Relaxed structures: GeS on CdI2

In the stack, the two sheets are strained by up to about 3% to share a cell.

The stack (Cd10Ge20I20S20), relaxed in r2SCAN+rVV10:
70
Lattice="11.4266 0 0 -4.8918 13.9644 0 0 0 23.5712" pbc="T T F"
I 6.528 0.931 7.029
I -0.814 2.325 7.027
I 3.266 3.718 7.025
I 7.35 5.115 7.022
I 0.006 6.514 7.024
I 4.094 7.913 7.012
I 8.163 9.312 7.018
I 0.827 10.712 7.018
I 4.9 12.106 7.025
I -2.444 13.502 7.023
Cd 4.081 1.391 8.74
Cd 8.166 2.787 8.735
Cd 0.818 4.181 8.728
Cd 4.907 5.586 8.721
Cd 8.975 6.983 8.721
Cd 1.639 8.387 8.713
Cd 5.719 9.777 8.728
Cd -1.634 11.182 8.728
Cd 2.454 12.568 8.738
Cd -4.89 13.96 8.74
I 5.722 3.262 10.447
I -1.626 4.662 10.439
I 2.473 6.059 10.416
I 6.539 7.444 10.439
I -0.829 8.853 10.415
I 3.264 10.218 10.436
I 8.974 0.466 10.457
I 1.639 1.862 10.457
I 7.334 11.639 10.45
I -0.01 13.021 10.455
Ge 0.563 0.378 13.943
Ge 4.155 3.168 13.948
Ge 7.755 5.954 13.946
Ge -2.196 11.542 13.948
Ge 6.288 0.383 13.956
Ge 9.869 3.165 13.956
Ge 2.014 5.958 14.002
Ge -0.085 8.745 14.009
Ge 5.62 8.758 13.955
Ge 3.5 11.562 13.983
S 0.788 2.76 14.249
S 4.377 5.549 14.228
S 2.271 8.345 14.24
S 7.975 8.338 14.228
S 0.152 11.133 14.24
S 5.852 11.14 14.243
S -1.981 13.925 14.23
S 6.504 2.759 14.257
S -1.327 5.548 14.254
S 3.738 13.938 14.277
S 3.644 2.755 16.269
S 9.359 2.758 16.279
S 7.238 5.55 16.267
S 1.526 5.55 16.325
S -0.595 8.342 16.323
S 5.123 8.341 16.276
S -2.716 11.132 16.267
S 2.998 11.133 16.296
S -4.837 13.927 16.266
S 0.872 13.926 16.269
Ge 3.42 0.378 16.555
Ge 9.139 0.385 16.583
Ge 1.3 3.167 16.571
Ge 7.014 3.174 16.571
Ge -0.826 5.959 16.578
Ge 4.893 5.962 16.551
Ge -2.946 8.755 16.556
Ge 2.777 8.753 16.559
Ge 0.65 11.55 16.56
Ge 6.368 11.552 16.56
